Relaxed structures from a DFT study of the Si vacancy at the Si core of the basal 30° Shockley partial in SiC (P63mc)

They can include metastable forms and reference structures, such as a clean host or a free molecule. Learned potentials proposed many of the starting structures, and made any amorphous part.

The defect in the perfect supercell (C448Si447), relaxed in r2SCAN:
895
Lattice="18.6574 -20.1532 -1.5388 18.6574 20.1532 1.5388 0 0 12.3107" pbc="T T T"
Si 17.769 -17.638 -0.002
C 17.769 -15.741 -0.001
Si 15.992 -15.117 -0.001
Si 21.324 -15.117 -0.001
C 15.992 -13.228 0
C 21.323 -13.228 0
Si 14.215 -12.597 0
Si 19.546 -12.597 -0.001
Si 24.877 -12.596 0
C 14.215 -10.702 0
C 19.546 -10.702 0
C 24.877 -10.701 0
Si 10.661 -10.078 0
Si 15.992 -10.078 0
Si 21.323 -10.078 0
Si 26.653 -10.078 0
C 10.661 -8.189 0
C 15.992 -8.19 0
C 21.323 -8.19 0
C 26.653 -8.189 0
Si 7.107 -7.558 0.001
Si 12.438 -7.559 0
Si 17.769 -7.559 0
Si 23.099 -7.558 0
Si 28.43 -7.558 0
C 7.108 -5.663 0.001
C 12.439 -5.664 0
C 17.769 -5.664 0
C 23.099 -5.664 0
C 28.429 -5.664 0
Si 5.33 -5.038 0.002
Si 10.662 -5.04 0.001
Si 15.992 -5.04 0
Si 21.322 -5.04 0
Si 26.652 -5.04 0
Si 31.982 -5.04 0
C 10.663 -3.151 0.001
C 15.993 -3.151 0
C 21.322 -3.151 0
C 26.652 -3.151 0
C 31.978 -3.15 -0.001
C 5.341 -3.149 -0.003
Si 3.554 -2.506 -0.011
Si 8.887 -2.519 0.001
Si 14.216 -2.52 0
Si 19.546 -2.52 0
Si 24.875 -2.52 0
Si 30.203 -2.52 -0.001
C 3.563 -0.619 -0.007
C 8.887 -0.624 0
C 14.216 -0.625 0
C 19.546 -0.626 0
C 24.876 -0.625 0
C 30.205 -0.625 -0.001
C 35.529 -0.621 -0.004
Si 10.664 -0.001 0
Si 15.993 -0.002 0
Si 21.323 -0.002 0
Si 26.652 -0.001 0
Si 31.981 0 -0.001
C 18.556 16.946 1.385
C 18.655 -18.264 1.541
Si 20.436 -17.637 1.537
C 15.103 -15.74 1.538
C 20.434 -15.741 1.538
Si 18.657 -15.117 1.538
C 13.326 -13.228 1.539
C 18.657 -13.228 1.538
C 23.989 -13.226 1.539
Si 16.88 -12.597 1.538
Si 22.212 -12.596 1.538
C 11.55 -10.702 1.539
C 16.88 -10.702 1.539
C 22.211 -10.702 1.539
Si 13.326 -10.078 1.539
Si 18.657 -10.078 1.539
Si 23.988 -10.078 1.539
C 7.996 -8.189 1.54
C 13.327 -8.19 1.539
C 18.657 -8.19 1.539
C 23.988 -8.189 1.539
C 29.318 -8.189 1.539
Si 9.773 -7.558 1.539
Si 15.104 -7.559 1.539
Si 20.434 -7.559 1.539
Si 25.764 -7.558 1.539
C 9.773 -5.663 1.54
C 15.104 -5.664 1.539
C 20.434 -5.664 1.539
C 25.764 -5.664 1.539
C 31.094 -5.664 1.539
Si 7.996 -5.039 1.54
Si 13.327 -5.04 1.539
Si 18.657 -5.04 1.539
Si 23.987 -5.04 1.539
Si 29.317 -5.04 1.539
C 7.999 -3.15 1.54
C 13.328 -3.151 1.539
C 18.657 -3.151 1.539
C 23.987 -3.151 1.539
C 29.316 -3.151 1.539
Si 6.221 -2.519 1.541
Si 11.552 -2.52 1.54
Si 16.881 -2.52 1.539
Si 22.211 -2.52 1.539
Si 27.54 -2.52 1.539
Si 32.864 -2.519 1.538
C 6.222 -0.623 1.54
C 11.552 -0.625 1.539
C 16.881 -0.626 1.539
C 22.211 -0.625 1.539
C 27.54 -0.625 1.539
C 32.87 -0.624 1.538
C 0.895 -0.435 1.527
Si 2.689 -0.008 1.537
Si 7.999 0 1.539
Si 13.328 -0.002 1.539
Si 18.658 -0.002 1.539
Si 23.987 -0.001 1.539
Si 29.317 -0.001 1.538
Si 34.647 0.003 1.537
C 2.675 1.895 1.538
C 7.999 1.889 1.539
C 13.328 1.887 1.539
C 18.658 1.887 1.539
C 23.988 1.887 1.539
C 29.318 1.888 1.538
C 34.648 1.889 1.538
Si 4.45 2.523 1.539
Si 9.775 2.519 1.539
Si 15.105 2.518 1.539
Si 20.434 2.518 1.539
Si 25.764 2.518 1.539
Si 31.095 2.519 1.538
C 4.446 4.417 1.539
C 9.775 4.414 1.539
C 15.104 4.412 1.539
C 20.434 4.413 1.539
C 25.765 4.413 1.539
C 31.095 4.413 1.538
Si 7.998 5.038 1.539
Si 13.328 5.037 1.539
Si 18.658 5.036 1.539
Si 23.988 5.037 1.539
Si 29.318 5.037 1.539
C 7.997 6.927 1.539
C 13.327 6.925 1.539
C 18.657 6.924 1.539
C 23.988 6.925 1.539
C 29.318 6.926 1.539
Si 11.55 7.557 1.539
Si 16.88 7.555 1.539
Si 22.211 7.556 1.539
Si 27.541 7.557 1.539
C 16.88 9.45 1.539
C 11.55 9.451 1.539
C 22.211 9.45 1.539
C 27.542 9.451 1.539
Si 13.326 10.075 1.539
Si 18.657 10.072 1.539
Si 23.988 10.074 1.539
C 13.326 11.964 1.539
C 18.657 11.961 1.539
C 23.988 11.963 1.539
Si 15.102 12.594 1.539
Si 20.433 12.592 1.54
C 15.102 14.49 1.539
C 20.432 14.488 1.542
Si 16.858 17.645 1.543
Si 18.657 15.103 1.55
Si 17.767 -17.634 3.079
C 17.768 -15.739 3.078
Si 15.991 -15.116 3.077
Si 21.323 -15.116 3.077
C 15.992 -13.228 3.077
C 21.323 -13.227 3.077
Si 14.215 -12.597 3.077
Si 19.546 -12.597 3.077
Si 24.877 -12.596 3.078
C 14.215 -10.702 3.078
C 19.546 -10.702 3.077
C 24.877 -10.701 3.078
Si 10.661 -10.078 3.078
Si 15.992 -10.078 3.077
Si 21.323 -10.078 3.077
Si 26.653 -10.078 3.078
C 10.661 -8.189 3.078
C 15.992 -8.19 3.078
C 21.323 -8.189 3.078
C 26.653 -8.189 3.078
Si 7.108 -7.558 3.079
Si 12.438 -7.559 3.078
Si 17.769 -7.559 3.078
Si 23.099 -7.558 3.078
Si 28.43 -7.558 3.078
C 7.109 -5.663 3.079
C 12.439 -5.664 3.078
C 17.769 -5.664 3.078
C 23.099 -5.664 3.078
C 28.429 -5.664 3.078
Si 5.331 -5.038 3.08
Si 10.662 -5.04 3.078
Si 15.992 -5.04 3.078
Si 21.322 -5.04 3.078
Si 26.652 -5.04 3.078
Si 31.983 -5.04 3.078
C 10.664 -3.151 3.078
C 15.993 -3.151 3.078
C 21.322 -3.151 3.078
C 26.652 -3.151 3.078
C 31.979 -3.151 3.077
C 5.345 -3.149 3.088
Si 3.56 -2.507 3.098
Si 8.887 -2.519 3.079
Si 14.216 -2.52 3.078
Si 19.546 -2.52 3.078
Si 24.875 -2.52 3.078
Si 30.203 -2.52 3.077
C 3.563 -0.62 3.084
C 8.887 -0.624 3.079
C 14.216 -0.625 3.078
C 19.546 -0.626 3.078
C 24.876 -0.625 3.078
C 30.205 -0.625 3.077
C 35.532 -0.625 3.075
Si 5.338 0.001 3.08
Si 10.664 -0.001 3.078
Si 15.993 -0.002 3.078
Si 21.323 -0.002 3.078
Si 26.652 -0.001 3.077
Si 31.982 -0.001 3.077
C 5.335 1.89 3.079
C 10.663 1.888 3.078
C 15.993 1.887 3.078
C 21.323 1.887 3.078
C 26.653 1.887 3.078
C 31.983 1.888 3.077
Si 7.111 2.52 3.078
Si 12.44 2.518 3.078
Si 17.77 2.518 3.078
Si 23.1 2.518 3.078
Si 28.429 2.519 3.077
Si 33.76 2.519 3.077
C 7.11 4.415 3.078
C 12.439 4.413 3.078
C 17.769 4.412 3.078
C 23.1 4.413 3.078
C 28.43 4.413 3.078
Si 5.333 5.039 3.078
Si 10.663 5.037 3.078
Si 15.992 5.036 3.078
Si 21.323 5.036 3.078
Si 26.653 5.037 3.078
Si 31.983 5.037 3.077
C 10.662 6.926 3.078
C 15.992 6.925 3.078
C 21.323 6.925 3.078
C 26.653 6.926 3.078
Si 8.885 7.557 3.078
Si 14.215 7.556 3.078
Si 19.546 7.555 3.078
Si 24.876 7.556 3.078
Si 30.207 7.557 3.078
C 19.546 9.449 3.078
C 8.884 9.452 3.078
C 14.214 9.45 3.078
C 24.876 9.451 3.078
Si 10.661 10.075 3.078
Si 15.991 10.073 3.078
Si 21.323 10.073 3.078
Si 26.653 10.075 3.078
C 15.99 11.961 3.078
C 21.323 11.961 3.079
Si 12.437 12.595 3.078
Si 17.767 12.589 3.078
Si 23.101 12.59 3.079
C 17.765 14.481 3.08
C 23.104 14.483 3.08
Si 15.991 15.113 3.078
Si 21.312 15.103 3.083
C 21.511 16.944 3.088
C 15.981 17.003 3.076
C 18.657 -18.266 4.615
Si 20.435 -17.633 4.616
C 15.103 -15.74 4.616
C 20.434 -15.739 4.616
Si 18.657 -15.115 4.616
C 13.326 -13.228 4.616
C 18.657 -13.227 4.616
C 23.989 -13.227 4.616
Si 16.88 -12.596 4.616
Si 22.212 -12.596 4.616
C 11.55 -10.702 4.617
C 16.88 -10.702 4.616
C 22.211 -10.702 4.616
Si 13.326 -10.078 4.617
Si 18.657 -10.078 4.616
Si 23.988 -10.078 4.616
C 7.996 -8.189 4.618
C 13.327 -8.19 4.617
C 18.657 -8.19 4.616
C 23.988 -8.189 4.616
C 29.318 -8.189 4.617
Si 9.773 -7.558 4.617
Si 15.104 -7.559 4.617
Si 20.434 -7.558 4.616
Si 25.764 -7.558 4.616
C 9.774 -5.664 4.618
C 15.104 -5.664 4.617
C 20.434 -5.664 4.616
C 25.764 -5.664 4.616
C 31.094 -5.664 4.616
Si 7.998 -5.039 4.618
Si 13.327 -5.04 4.617
Si 18.657 -5.04 4.617
Si 23.987 -5.04 4.616
Si 29.317 -5.04 4.616
C 8.003 -3.151 4.62
C 13.328 -3.151 4.617
C 18.658 -3.151 4.617
C 23.987 -3.151 4.616
C 29.316 -3.151 4.616
Si 6.229 -2.518 4.624
Si 11.552 -2.52 4.617
Si 16.881 -2.52 4.617
Si 22.21 -2.52 4.616
Si 27.54 -2.52 4.616
Si 32.865 -2.52 4.617
C 0.893 -0.625 4.619
C 6.225 -0.623 4.62
C 11.552 -0.625 4.617
C 16.881 -0.626 4.617
C 22.211 -0.625 4.616
C 27.54 -0.625 4.616
C 32.869 -0.625 4.616
Si 2.669 0.004 4.617
Si 8.001 0 4.618
Si 13.328 -0.002 4.617
Si 18.658 -0.002 4.617
Si 23.987 -0.001 4.616
Si 29.317 -0.001 4.616
Si 34.646 -0.003 4.616
C 2.667 1.89 4.617
C 7.999 1.889 4.617
C 13.328 1.887 4.617
C 18.658 1.887 4.617
C 23.988 1.887 4.616
C 29.318 1.887 4.616
C 34.648 1.887 4.616
Si 4.444 2.52 4.616
Si 9.776 2.519 4.617
Si 15.105 2.518 4.617
Si 20.435 2.518 4.617
Si 25.764 2.518 4.616
Si 31.094 2.519 4.616
C 4.443 4.415 4.616
C 9.775 4.414 4.617
C 15.104 4.412 4.617
C 20.435 4.412 4.617
C 25.765 4.413 4.616
C 31.095 4.413 4.616
Si 7.998 5.038 4.617
Si 13.328 5.036 4.617
Si 18.658 5.036 4.617
Si 23.988 5.037 4.617
Si 29.318 5.037 4.616
C 7.997 6.927 4.617
C 13.327 6.925 4.617
C 18.657 6.924 4.617
C 23.988 6.925 4.617
C 29.318 6.926 4.617
Si 11.55 7.557 4.617
Si 16.88 7.555 4.617
Si 22.211 7.556 4.617
Si 27.541 7.557 4.617
C 16.88 9.449 4.617
C 11.55 9.451 4.617
C 22.211 9.45 4.617
C 27.541 9.451 4.617
Si 13.326 10.075 4.617
Si 18.657 10.072 4.617
Si 23.988 10.074 4.618
C 13.326 11.963 4.617
C 18.656 11.959 4.618
C 23.988 11.962 4.619
Si 15.103 12.594 4.617
Si 20.434 12.589 4.619
C 15.102 14.489 4.616
C 20.434 14.482 4.62
Si 18.658 15.092 4.614
Si 16.868 17.64 4.604
Si 18.65 20.14 4.628
C 18.567 16.929 4.771
Si 17.768 -17.634 6.153
C 17.768 -15.739 6.154
Si 15.991 -15.116 6.154
Si 21.323 -15.115 6.155
C 15.992 -13.227 6.155
C 21.323 -13.227 6.155
Si 14.215 -12.596 6.155
Si 19.546 -12.596 6.155
Si 24.877 -12.596 6.155
C 14.215 -10.702 6.155
C 19.546 -10.701 6.155
C 24.877 -10.701 6.155
Si 10.661 -10.078 6.156
Si 15.992 -10.078 6.155
Si 21.323 -10.078 6.155
Si 26.653 -10.078 6.155
C 10.661 -8.189 6.156
C 15.992 -8.19 6.155
C 21.323 -8.189 6.155
C 26.653 -8.189 6.155
Si 7.108 -7.558 6.156
Si 12.438 -7.559 6.156
Si 17.769 -7.559 6.155
Si 23.099 -7.558 6.155
Si 28.43 -7.558 6.155
C 7.108 -5.663 6.157
C 12.439 -5.664 6.156
C 17.769 -5.664 6.155
C 23.099 -5.664 6.155
C 28.429 -5.664 6.155
Si 5.331 -5.039 6.157
Si 10.663 -5.04 6.156
Si 15.992 -5.04 6.155
Si 21.322 -5.04 6.155
Si 26.652 -5.04 6.155
Si 31.982 -5.04 6.155
C 10.665 -3.151 6.157
C 15.993 -3.152 6.156
C 21.322 -3.151 6.155
C 26.651 -3.151 6.155
C 31.979 -3.151 6.156
C 5.335 -3.15 6.159
Si 3.559 -2.518 6.16
Si 8.889 -2.519 6.158
Si 14.216 -2.52 6.156
Si 19.546 -2.52 6.155
Si 24.875 -2.52 6.155
Si 30.203 -2.52 6.155
C 3.557 -0.623 6.156
C 8.888 -0.625 6.157
C 14.216 -0.625 6.156
C 19.546 -0.626 6.155
C 24.875 -0.625 6.155
C 30.205 -0.625 6.155
C 35.538 -0.625 6.153
Si 0 -0.002 6.155
Si 5.334 0.001 6.157
Si 10.664 -0.001 6.156
Si 15.993 -0.002 6.156
Si 21.323 -0.002 6.155
Si 26.652 -0.001 6.155
Si 31.982 -0.001 6.155
C 5.332 1.889 6.156
C 10.664 1.888 6.156
C 15.993 1.887 6.155
C 21.323 1.887 6.155
C 26.653 1.887 6.155
C 31.982 1.887 6.155
Si 7.11 2.52 6.156
Si 12.44 2.518 6.156
Si 17.77 2.518 6.155
Si 23.1 2.518 6.155
Si 28.429 2.519 6.155
Si 33.759 2.518 6.154
C 7.109 4.414 6.155
C 12.439 4.413 6.156
C 17.769 4.412 6.156
C 23.1 4.413 6.155
C 28.43 4.413 6.155
Si 5.332 5.038 6.155
Si 10.663 5.037 6.156
Si 15.993 5.036 6.156
Si 21.323 5.036 6.156
Si 26.653 5.037 6.155
Si 31.983 5.037 6.155
C 10.662 6.926 6.156
C 15.992 6.925 6.156
C 21.323 6.925 6.156
C 26.653 6.926 6.156
Si 8.885 7.557 6.155
Si 14.215 7.556 6.156
Si 19.546 7.555 6.156
Si 24.876 7.556 6.156
Si 30.207 7.557 6.155
C 14.214 9.45 6.155
C 19.546 9.449 6.156
C 8.884 9.452 6.155
C 24.877 9.451 6.157
Si 10.661 10.075 6.155
Si 15.991 10.072 6.156
Si 21.323 10.073 6.157
Si 26.653 10.075 6.156
C 15.989 11.96 6.156
C 21.323 11.962 6.157
Si 12.438 12.595 6.155
Si 17.766 12.586 6.159
Si 23.099 12.595 6.157
C 17.764 14.475 6.163
C 23.099 14.49 6.157
Si 15.991 15.112 6.155
Si 21.322 15.114 6.157
C 15.982 17.001 6.158
C 21.329 17.003 6.163
Si 19.563 17.64 6.157
C 18.657 -18.264 7.691
Si 20.434 -17.633 7.693
C 15.102 -15.74 7.693
C 20.434 -15.738 7.693
Si 18.657 -15.115 7.693
C 13.326 -13.227 7.694
C 18.657 -13.227 7.693
C 23.989 -13.227 7.694
Si 16.88 -12.596 7.694
Si 22.212 -12.596 7.694
C 11.55 -10.702 7.694
C 16.88 -10.702 7.694
C 22.211 -10.701 7.694
Si 13.326 -10.078 7.694
Si 18.657 -10.078 7.694
Si 23.988 -10.078 7.694
C 7.996 -8.189 7.695
C 13.327 -8.19 7.694
C 18.657 -8.19 7.694
C 23.988 -8.189 7.694
C 29.318 -8.189 7.694
Si 9.773 -7.558 7.695
Si 15.104 -7.559 7.694
Si 20.434 -7.558 7.694
Si 25.764 -7.558 7.694
C 9.774 -5.663 7.695
C 15.104 -5.664 7.694
C 20.434 -5.664 7.694
C 25.764 -5.664 7.694
C 31.093 -5.664 7.694
Si 7.997 -5.039 7.695
Si 13.328 -5.04 7.695
Si 18.657 -5.04 7.694
Si 23.987 -5.04 7.694
Si 29.317 -5.04 7.694
C 7.999 -3.15 7.696
C 13.329 -3.151 7.695
C 18.658 -3.151 7.694
C 23.987 -3.151 7.694
C 29.314 -3.151 7.693
Si 6.223 -2.519 7.696
Si 11.553 -2.52 7.695
Si 16.881 -2.52 7.694
Si 22.21 -2.52 7.694
Si 27.539 -2.52 7.694
Si 32.87 -2.52 7.693
C 0.89 -0.624 7.692
C 6.222 -0.624 7.695
C 11.553 -0.625 7.695
C 16.881 -0.626 7.694
C 22.211 -0.625 7.694
C 27.54 -0.625 7.694
C 32.871 -0.625 7.693
Si 2.667 0.001 7.694
Si 7.999 0 7.695
Si 13.329 -0.002 7.694
Si 18.658 -0.002 7.694
Si 23.987 -0.001 7.694
Si 29.316 -0.001 7.693
Si 34.648 -0.002 7.692
C 2.666 1.889 7.694
C 7.998 1.888 7.694
C 13.328 1.887 7.694
C 18.658 1.887 7.694
C 23.988 1.887 7.694
C 29.317 1.888 7.694
C 34.648 1.887 7.693
Si 4.444 2.52 7.694
Si 9.775 2.519 7.694
Si 15.105 2.518 7.694
Si 20.435 2.518 7.694
Si 25.764 2.518 7.694
Si 31.094 2.519 7.693
C 4.443 4.415 7.694
C 9.774 4.414 7.694
C 15.104 4.412 7.694
C 20.435 4.412 7.694
C 25.765 4.413 7.694
C 31.095 4.413 7.694
Si 7.997 5.038 7.694
Si 13.328 5.037 7.695
Si 18.658 5.036 7.694
Si 23.988 5.037 7.694
Si 29.318 5.037 7.694
C 7.997 6.926 7.694
C 13.327 6.925 7.695
C 18.658 6.924 7.695
C 23.988 6.925 7.695
C 29.318 6.926 7.694
Si 11.55 7.557 7.694
Si 16.881 7.555 7.695
Si 22.211 7.556 7.695
Si 27.541 7.557 7.694
C 16.88 9.45 7.695
C 11.55 9.451 7.694
C 22.211 9.451 7.695
C 27.542 9.451 7.695
Si 13.326 10.075 7.694
Si 18.658 10.072 7.696
Si 23.988 10.075 7.695
C 13.326 11.963 7.694
C 18.658 11.96 7.697
C 23.988 11.964 7.696
Si 15.102 12.594 7.695
Si 20.434 12.594 7.696
C 15.101 14.489 7.694
C 20.434 14.49 7.695
Si 18.656 15.112 7.694
C 18.658 17.001 7.7
Si 16.88 17.632 7.691
Si 17.765 -17.631 9.227
C 17.767 -15.737 9.23
Si 15.991 -15.115 9.232
Si 21.323 -15.116 9.233
C 15.991 -13.227 9.232
C 21.323 -13.227 9.233
Si 14.215 -12.596 9.233
Si 19.546 -12.596 9.233
Si 24.877 -12.596 9.233
C 14.215 -10.702 9.233
C 19.546 -10.702 9.233
C 24.877 -10.701 9.233
Si 10.661 -10.078 9.233
Si 15.992 -10.078 9.233
Si 21.323 -10.078 9.233
Si 26.653 -10.078 9.233
C 10.661 -8.189 9.233
C 15.992 -8.19 9.233
C 21.323 -8.189 9.233
C 26.653 -8.189 9.233
Si 7.107 -7.558 9.234
Si 12.438 -7.559 9.233
Si 17.769 -7.559 9.233
Si 23.099 -7.558 9.233
Si 28.43 -7.558 9.233
C 7.108 -5.663 9.234
C 12.439 -5.664 9.233
C 17.769 -5.664 9.233
C 23.099 -5.664 9.233
C 28.429 -5.664 9.233
Si 5.331 -5.039 9.235
Si 10.662 -5.04 9.234
Si 15.993 -5.04 9.233
Si 21.322 -5.04 9.233
Si 26.652 -5.04 9.233
Si 31.982 -5.04 9.232
C 10.664 -3.151 9.233
C 15.993 -3.151 9.233
C 21.322 -3.151 9.233
C 26.651 -3.151 9.233
C 31.977 -3.151 9.23
C 5.333 -3.149 9.234
Si 3.557 -2.517 9.233
Si 8.888 -2.519 9.233
Si 14.217 -2.52 9.234
Si 19.546 -2.52 9.233
Si 24.875 -2.52 9.233
Si 30.202 -2.52 9.231
C 3.556 -0.622 9.232
C 8.888 -0.625 9.233
C 14.217 -0.625 9.233
C 19.546 -0.626 9.233
C 24.875 -0.625 9.233
C 30.204 -0.625 9.232
C 35.537 -0.624 9.232
Si -0.001 0 9.227
Si 5.334 0.001 9.233
Si 10.664 -0.001 9.233
Si 15.993 -0.002 9.233
Si 21.323 -0.002 9.233
Si 26.652 -0.001 9.233
Si 31.981 -0.001 9.231
C 5.332 1.889 9.233
C 10.664 1.888 9.233
C 15.993 1.887 9.233
C 21.323 1.887 9.233
C 26.653 1.887 9.233
C 31.982 1.888 9.232
Si 7.11 2.52 9.233
Si 12.44 2.518 9.233
Si 17.77 2.518 9.233
Si 23.1 2.518 9.233
Si 28.429 2.519 9.233
Si 33.759 2.519 9.231
C 7.109 4.414 9.233
C 12.439 4.413 9.233
C 17.769 4.412 9.233
C 23.1 4.413 9.233
C 28.43 4.413 9.233
Si 5.332 5.038 9.233
Si 10.663 5.037 9.233
Si 15.993 5.036 9.233
Si 21.323 5.036 9.233
Si 26.653 5.037 9.233
Si 31.983 5.037 9.232
C 10.662 6.926 9.233
C 15.992 6.925 9.233
C 21.323 6.925 9.233
C 26.653 6.926 9.233
Si 8.885 7.557 9.233
Si 14.215 7.556 9.233
Si 19.546 7.555 9.234
Si 24.876 7.557 9.233
Si 30.207 7.557 9.233
C 19.546 9.449 9.234
C 8.884 9.452 9.233
C 14.215 9.451 9.233
C 24.876 9.452 9.234
Si 10.661 10.075 9.233
Si 15.992 10.074 9.233
Si 21.323 10.075 9.234
Si 26.653 10.075 9.234
C 15.992 11.963 9.233
C 21.322 11.964 9.235
Si 12.437 12.595 9.233
Si 17.768 12.594 9.234
Si 23.099 12.596 9.234
C 17.769 14.489 9.235
C 23.099 14.491 9.235
Si 15.991 15.113 9.233
Si 21.322 15.114 9.235
C 15.99 17.002 9.232
C 21.325 17.004 9.235
Si 19.549 17.636 9.233
C 18.653 -18.26 10.763
Si 20.434 -17.636 10.772
C 15.103 -15.74 10.771
C 20.434 -15.74 10.771
Si 18.657 -15.117 10.771
C 13.326 -13.228 10.772
C 18.657 -13.228 10.771
C 23.989 -13.226 10.771
Si 16.88 -12.597 10.772
Si 22.212 -12.596 10.772
C 11.55 -10.702 10.772
C 16.88 -10.702 10.772
C 22.211 -10.702 10.772
Si 13.326 -10.078 10.772
Si 18.657 -10.078 10.772
Si 23.988 -10.078 10.772
C 7.996 -8.189 10.773
C 13.327 -8.19 10.772
C 18.657 -8.19 10.772
C 23.988 -8.189 10.772
C 29.318 -8.189 10.772
Si 9.773 -7.558 10.772
Si 15.104 -7.559 10.772
Si 20.434 -7.559 10.772
Si 25.764 -7.558 10.772
C 9.774 -5.664 10.772
C 15.104 -5.664 10.772
C 20.434 -5.664 10.772
C 25.764 -5.664 10.772
C 31.094 -5.663 10.772
Si 7.997 -5.039 10.773
Si 13.327 -5.04 10.772
Si 18.657 -5.04 10.772
Si 23.987 -5.04 10.772
Si 29.317 -5.04 10.772
C 8.001 -3.151 10.771
C 13.328 -3.151 10.772
C 18.658 -3.151 10.772
C 23.987 -3.151 10.772
C 29.316 -3.151 10.771
Si 6.226 -2.518 10.77
Si 11.552 -2.52 10.773
Si 16.881 -2.52 10.772
Si 22.21 -2.52 10.772
Si 27.539 -2.52 10.771
Si 32.861 -2.519 10.768
C 0.892 -0.62 10.762
C 6.224 -0.623 10.77
C 11.552 -0.625 10.772
C 16.881 -0.626 10.772
C 22.211 -0.625 10.772
C 27.54 -0.625 10.771
C 32.867 -0.624 10.77
Si 2.668 0.006 10.77
Si 8 0 10.771
Si 13.328 -0.002 10.772
Si 18.658 -0.002 10.772
Si 23.987 -0.001 10.772
Si 29.317 -0.001 10.771
Si 34.644 0 10.768
C 2.667 1.891 10.77
C 7.999 1.889 10.771
C 13.328 1.887 10.772
C 18.658 1.887 10.772
C 23.988 1.887 10.772
C 29.317 1.888 10.771
C 34.647 1.888 10.769
Si 4.444 2.521 10.772
Si 9.775 2.519 10.772
Si 15.105 2.518 10.772
Si 20.435 2.518 10.772
Si 25.764 2.518 10.772
Si 31.094 2.519 10.771
C 4.443 4.415 10.772
C 9.775 4.414 10.772
C 15.104 4.412 10.772
C 20.435 4.413 10.772
C 25.765 4.413 10.772
C 31.095 4.413 10.771
Si 7.998 5.038 10.772
Si 13.328 5.037 10.772
Si 18.658 5.036 10.772
Si 23.988 5.037 10.772
Si 29.318 5.037 10.772
C 7.997 6.927 10.772
C 13.327 6.925 10.772
C 18.657 6.925 10.772
C 23.988 6.926 10.772
C 29.318 6.926 10.772
Si 11.55 7.557 10.772
Si 16.881 7.556 10.772
Si 22.211 7.556 10.772
Si 27.541 7.557 10.772
C 11.55 9.451 10.772
C 16.88 9.45 10.772
C 22.211 9.451 10.773
C 27.542 9.451 10.772
Si 13.326 10.075 10.772
Si 18.658 10.073 10.772
Si 23.988 10.076 10.773
C 13.326 11.963 10.772
C 18.658 11.961 10.772
C 23.987 11.965 10.773
Si 15.103 12.594 10.772
Si 20.434 12.596 10.773
C 15.101 14.489 10.771
C 20.434 14.491 10.775
Si 18.656 15.115 10.774
C 18.657 17.003 10.766
Si 16.878 17.633 10.772
Si 5.338 0.001 12.309
C 5.335 1.89 12.31
C 10.663 1.888 12.311
C 15.993 1.887 12.311
C 21.323 1.887 12.311
C 26.653 1.887 12.31
C 31.983 1.888 12.31
Si 7.111 2.52 12.31
Si 12.44 2.518 12.311
Si 17.77 2.518 12.311
Si 23.1 2.518 12.311
Si 28.429 2.519 12.31
Si 33.76 2.519 12.309
C 7.11 4.415 12.31
C 12.439 4.413 12.311
C 17.769 4.412 12.311
C 23.1 4.413 12.311
C 28.43 4.413 12.31
Si 5.333 5.039 12.31
Si 10.663 5.037 12.311
Si 15.993 5.036 12.311
Si 21.323 5.036 12.311
Si 26.653 5.037 12.311
Si 31.983 5.037 12.31
C 10.662 6.926 12.311
C 15.992 6.925 12.311
C 21.323 6.925 12.311
C 26.653 6.926 12.311
Si 8.885 7.557 12.311
Si 14.215 7.556 12.311
Si 19.546 7.555 12.311
Si 24.876 7.556 12.311
Si 30.207 7.557 12.311
C 19.546 9.45 12.311
C 8.884 9.452 12.311
C 14.214 9.45 12.311
C 24.877 9.451 12.311
Si 10.661 10.075 12.311
Si 15.991 10.073 12.311
Si 21.322 10.075 12.311
Si 26.653 10.075 12.311
C 15.99 11.961 12.311
C 21.322 11.964 12.312
Si 12.438 12.595 12.311
Si 17.767 12.589 12.31
Si 23.099 12.596 12.312
C 17.764 14.482 12.308
C 23.098 14.491 12.313
Si 15.99 15.115 12.311
Si 21.321 15.117 12.315
C 15.975 17.003 12.303
C 21.325 17.006 12.31
Si 19.558 17.647 12.309
Si 18.647 20.145 13.828
